Relaxed structures from a DFT study of these cases:
- the reaction Mg(Me2amd)* + Cl* + H(Me2amd)(g) → Mg(Me2amd)2* + HCl(g) (Me2amd = N,N'-dimethylacetamidinate) at a top Mg atom (originally bonded to 5 Cl) on MgCl2(10-14)
- the reaction Mg(Me2amd)2* → Mg vacancy + Mg(Me2amd)2(g) (Me2amd = N,N'-dimethylacetamidinate) at a top Mg atom (originally bonded to 5 Cl) on MgCl2(10-14)
- the reaction Mg* + 2 Cl* → Mg vacancy + MgCl2(g) at a top Mg atom (originally bonded to 5 Cl) on MgCl2(10-14)
- the reaction Mg* + 2 Cl* + 2 H(Me2amd)(g) → Mg vacancy + Mg(Me2amd)2(g) + 2 HCl(g) (Me2amd = N,N'-dimethylacetamidinate) at a top Mg atom (originally bonded to 5 Cl) on MgCl2(10-14)
- the etch reaction MgCl2(s) + 2 H(Me2amd)(g) → Mg(Me2amd)2(g) + 2 HCl(g) (Me2amd = N,N'-dimethylacetamidinate) of bulk MgCl2 (R-3m)
- a top Mg atom (originally bonded to 5 Cl) carrying 1 Me2amd (the surface has 1 Cl fewer; Me2amd = N,N'-dimethylacetamidinate) on MgCl2(10-14)
- a top Mg atom (originally bonded to 5 Cl) carrying 2 Me2amd (the surface has 2 Cl fewer; Me2amd = N,N'-dimethylacetamidinate) on MgCl2(10-14)

They can include metastable forms and reference structures, such as a clean host or a free molecule. Learned potentials proposed many of the starting structures, and made any amorphous part.

A slab (C8Cl46H18Mg24N4), relaxed in r2SCAN+rVV10 with the first 18 atoms held:
100
Lattice="13.0282 0 0 -5.1109 11.9838 0 0 0 27.5" pbc="T T F"
Cl 9.892 1.832 6.002
Cl 6.869 3.83 6.003
Cl 3.846 5.826 6.003
Cl 0.823 7.823 6.002
Cl -2.2 9.82 6
Cl 7.805 11.818 6
Cl 5.068 1.102 6.438
Cl 2.045 3.099 6.439
Cl -0.978 5.096 6.438
Cl 9.027 7.093 6.437
Cl 6.004 9.091 6.437
Cl 2.981 11.088 6.437
Mg 7.574 1.609 6.532
Mg 4.551 3.606 6.533
Mg 1.528 5.603 6.533
Mg -1.496 7.6 6.531
Mg 8.51 9.597 6.531
Mg 5.486 11.595 6.531
Mg 4.947 0.932 8.913
Mg 1.941 2.94 8.938
Mg -1.076 4.938 8.926
Cl 1.403 5.396 8.948
Mg 8.923 6.933 8.917
Cl -1.635 7.4 8.945
Cl 3.438 8.479 8.947
Mg 5.897 8.925 8.909
Cl 0.396 10.482 8.941
Mg 2.86 10.912 8.896
Cl 2.49 0.521 9.025
Cl 7.431 1.382 8.963
Cl 4.426 3.388 8.956
Cl 9.504 4.506 9.041
Cl 6.472 6.49 8.987
Cl 8.359 9.396 8.953
Cl 5.333 11.38 8.965
Cl -0.509 2.523 9.078
Cl 4.921 0.825 11.416
Cl 1.969 2.916 11.447
Cl -1.079 4.963 11.42
Cl 8.87 6.922 11.406
Mg 3.375 8.365 11.445
Cl 5.813 8.842 11.406
Mg 0.312 10.361 11.44
Cl 2.762 10.791 11.392
Cl 3.983 5.925 11.516
Mg 6.448 6.428 11.505
Cl 0.905 7.91 11.453
Cl -2.146 9.984 11.506
Mg 2.448 0.48 11.571
Mg -0.51 2.538 11.634
Cl 7.042 3.977 11.632
Mg 9.517 4.504 11.574
Cl 0.015 0.114 11.777
Cl 10.064 2.084 11.828
H 4.875 11.366 12.999
H 6.901 1.001 13.384
Mg 0.786 7.699 13.877
Cl 3.275 8.276 13.948
Mg -2.247 9.804 13.935
Cl 0.295 10.216 13.941
Cl 9.49 4.721 14.01
Mg 3.938 5.788 13.952
Cl 6.37 6.453 13.996
Cl 2.6 0.38 14.07
Cl -0.398 2.745 14.067
Mg 7.18 3.938 14.073
H 5.422 10.105 14.099
C 4.986 11.108 14.05
Mg 0.06 0.23 14.351
Mg 10.2 2.146 14.404
C 7.001 1.043 14.469
Cl 1.627 5.555 14.548
Cl -1.509 7.58 14.513
Cl 8.504 9.751 14.525
H 3.982 11.052 14.484
N 10.963 0.117 14.679
Cl 4.827 3.676 14.696
H 7.336 0.057 14.799
N 7.98 2.086 14.808
H 6.002 1.211 14.884
C 6.174 11.871 15.994
C 8.324 2.151 16.142
N 12.466 0.314 16.349
N 9.56 2.488 16.37
H 5.362 10.034 16.674
H 4.208 11.36 16.689
C 5.249 11.102 16.887
H 6.341 2.229 16.954
C 7.319 1.816 17.206
H 7.194 0.73 17.265
H 11.113 2.998 17.64
C -0.081 0.188 17.706
C 10.058 2.735 17.707
H 0.864 0.724 17.792
H 5.472 11.261 17.94
H 8.021 11.126 17.976
H 7.627 2.175 18.184
H 9.537 3.563 18.197
H 12.259 0.613 18.444
H 9.97 1.853 18.352

A slab (C8Cl46H18Mg24N4), relaxed in r2SCAN+rVV10 with the first 18 atoms held:
100
Lattice="13.0282 0 0 -5.1109 11.9838 0 0 0 27.5" pbc="T T F"
Cl 9.892 1.832 6.002
Cl 6.869 3.83 6.003
Cl 3.846 5.826 6.003
Cl 0.823 7.823 6.002
Cl -2.2 9.82 6
Cl 7.805 11.818 6
Cl 5.068 1.102 6.438
Cl 2.045 3.099 6.439
Cl -0.978 5.096 6.438
Cl 9.027 7.093 6.437
Cl 6.004 9.091 6.437
Cl 2.981 11.088 6.437
Mg 7.574 1.609 6.532
Mg 4.551 3.606 6.533
Mg 1.528 5.603 6.533
Mg -1.496 7.6 6.531
Mg 8.51 9.597 6.531
Mg 5.486 11.595 6.531
Mg 4.944 0.927 8.906
Mg 1.945 2.942 8.928
Mg -1.086 4.939 8.914
Cl 1.4 5.395 8.946
Mg 8.923 6.944 8.935
Cl -1.635 7.403 8.944
Cl 3.449 8.469 8.949
Mg 5.902 8.924 8.926
Cl 0.399 10.474 8.937
Mg 2.862 10.901 8.889
Cl 2.482 0.518 9.006
Cl 7.429 1.376 8.965
Cl -0.513 2.518 9.036
Cl 4.428 3.386 8.956
Cl 6.484 6.503 9.043
Cl 8.362 9.403 8.956
Cl 5.334 11.378 8.963
Cl 9.489 4.52 9.051
Cl 4.905 0.815 11.395
Cl 1.952 2.904 11.43
Cl -1.081 4.945 11.391
Cl 8.903 6.946 11.447
Cl 5.812 8.87 11.442
Mg 0.308 10.359 11.436
Cl 2.777 10.764 11.378
Mg 2.437 0.471 11.546
Cl 4.002 5.941 11.532
Cl 0.892 7.911 11.456
Mg 3.376 8.351 11.451
Cl -2.158 9.981 11.495
Mg -0.52 2.523 11.563
Mg 9.506 4.519 11.588
Mg 6.476 6.461 11.589
Cl -0.012 0.096 11.745
Cl 10.03 2.04 11.713
Cl 7.08 4.057 11.782
H 7.532 1.086 12.826
H 4.551 11.19 13.539
C 7.269 0.987 13.877
Mg 0.754 7.721 13.882
Mg -2.293 9.82 13.921
Cl 0.269 10.226 13.943
Cl 2.566 0.377 14.044
H 6.182 1.08 13.951
Cl -0.479 2.717 13.986
Cl 9.672 4.635 14.037
Mg 3.901 5.781 13.959
Cl 3.253 8.296 13.952
Cl 6.349 6.521 14.096
Mg 10.068 2.118 14.182
H 2.43 11.963 14.193
Mg 0.007 0.222 14.3
Mg 7.229 4.121 14.357
Cl 1.577 5.577 14.548
Cl -1.551 7.611 14.52
Cl 8.442 9.771 14.512
N 7.947 2.055 14.621
Cl 4.751 3.652 14.553
H 5.433 10.137 14.637
C 4.902 11.092 14.567
N 10.906 0.233 14.883
H 4.02 11.028 15.214
C 7.507 2.238 15.91
C 11.376 0.227 16.186
H 7.21 0.138 16.33
N 12.631 0.526 16.322
N 7.541 3.472 16.337
H 5.809 1.173 16.587
C 6.898 1.114 16.695
H 9.448 0.137 17.135
C 5.369 11.834 17.33
H 1.247 1.033 17.471
H 5.389 10.749 17.465
C 0.234 0.66 17.616
C 7.114 3.803 17.678
H 7.124 1.204 17.757
H 6.045 3.604 17.824
H 7.283 4.865 17.849
H -4.813 11.683 18.136
H 10.814 0.305 18.261
H -0.291 1.366 18.268
H 7.667 3.251 18.446

A slab (C8Cl46H18Mg24N4), relaxed in r2SCAN+rVV10 with the first 18 atoms held:
100
Lattice="13.0282 0 0 -5.1109 11.9838 0 0 0 27.5" pbc="T T F"
Cl 9.892 1.832 6.002
Cl 6.869 3.83 6.003
Cl 3.846 5.826 6.003
Cl 0.823 7.823 6.002
Cl -2.2 9.82 6
Cl 7.805 11.818 6
Cl 5.068 1.102 6.438
Cl 2.045 3.099 6.439
Cl -0.978 5.096 6.438
Cl 9.027 7.093 6.437
Cl 6.004 9.091 6.437
Cl 2.981 11.088 6.437
Mg 7.574 1.609 6.532
Mg 4.551 3.606 6.533
Mg 1.528 5.603 6.533
Mg -1.496 7.6 6.531
Mg 8.51 9.597 6.531
Mg 5.486 11.595 6.531
Mg 4.942 0.926 8.905
Mg 1.945 2.941 8.928
Mg -1.085 4.939 8.914
Cl 1.401 5.395 8.947
Mg 8.924 6.945 8.934
Cl -1.635 7.403 8.945
Cl 3.449 8.469 8.95
Mg 5.902 8.924 8.926
Cl 0.399 10.474 8.937
Mg 2.863 10.902 8.89
Cl 2.48 0.517 9.005
Cl 7.428 1.376 8.965
Cl -0.513 2.517 9.036
Cl 4.427 3.386 8.956
Cl 9.488 4.521 9.049
Cl 6.484 6.503 9.044
Cl 8.362 9.403 8.956
Cl 5.334 11.378 8.963
Cl 4.902 0.814 11.394
Cl 1.951 2.901 11.43
Cl -1.081 4.944 11.391
Cl 8.904 6.947 11.447
Cl 5.813 8.871 11.443
Mg 0.309 10.359 11.435
Cl 2.779 10.765 11.38
Mg 2.434 0.468 11.545
Cl 4.001 5.942 11.536
Cl 0.894 7.911 11.458
Mg 3.377 8.353 11.452
Cl -2.156 9.977 11.494
Mg -0.519 2.522 11.564
Mg 9.504 4.522 11.584
Mg 6.477 6.462 11.59
Cl -0.017 0.092 11.743
Cl 10.028 2.042 11.703
Cl 7.079 4.06 11.783
H 7.515 1.105 12.808
H 4.575 11.141 13.579
C 7.265 0.989 13.861
H 6.178 1.065 13.947
Mg 0.758 7.726 13.884
Mg -2.293 9.819 13.92
Cl 0.27 10.228 13.943
Cl 2.559 0.371 14.041
Cl -0.481 2.71 13.987
Cl 9.672 4.636 14.034
Mg 3.904 5.787 13.963
Cl 3.257 8.301 13.954
Cl 6.352 6.523 14.098
Mg 10.056 2.124 14.167
H 2.445 11.965 14.162
Mg -0.009 0.201 14.296
Mg 7.228 4.125 14.361
Cl -1.547 7.612 14.523
Cl 8.442 9.761 14.511
N 7.937 2.056 14.61
Cl 4.75 3.658 14.562
Cl 1.579 5.581 14.551
C 4.908 11.092 14.616
H 5.445 10.146 14.739
N 10.897 0.255 14.891
H 4.013 11.047 15.247
C 7.501 2.233 15.9
C 11.359 0.327 16.2
H 7.151 0.134 16.289
N 12.63 0.541 16.318
N 7.552 3.463 16.337
H 5.79 1.207 16.606
C 6.879 1.112 16.68
H 9.404 0.005 17.039
C 10.42 0.196 17.37
H 0.745 1.781 17.531
C 0.255 0.805 17.575
H 1.038 0.06 17.736
H 7.14 1.175 17.736
C 7.131 3.784 17.683
H 6.063 3.582 17.835
H 7.301 4.844 17.862
H 10.424 1.119 17.955
H 5.617 11.371 18.036
H 12.612 0.791 18.437
H 7.689 3.225 18.443

A molecule (C8H18MgN4), relaxed in r2SCAN+rVV10:
31
C8H18MgN4
Mg 0.001 -0.001 0.001
N 0.11 -0.363 2.014
C 0.879 -0.695 3.185
C -1.203 -0.15 2.109
C -1.917 -0.25 3.426
N -1.806 0.151 0.96
C -3.222 0.41 0.899
H 0.844 0.084 3.959
H 0.56 -1.634 3.658
H 1.924 -0.818 2.901
H -1.749 -1.233 3.87
H -2.987 -0.085 3.333
H -1.51 0.483 4.127
H -3.493 0.642 -0.13
H -3.832 -0.45 1.205
H -3.531 1.267 1.513
N 0.653 -0.978 -1.678
C 0.756 -2.179 -2.465
C 1.2 0.159 -2.11
C 1.932 0.226 -3.42
N 1.039 1.202 -1.298
C 1.565 2.502 -1.629
H 0.23 -2.986 -1.953
H 0.306 -2.081 -3.462
H 1.793 -2.512 -2.611
H 2.721 -0.528 -3.447
H 2.371 1.202 -3.601
H 1.249 -0.008 -4.24
H 1.151 2.911 -2.56
H 1.308 3.199 -0.832
H 2.659 2.513 -1.724
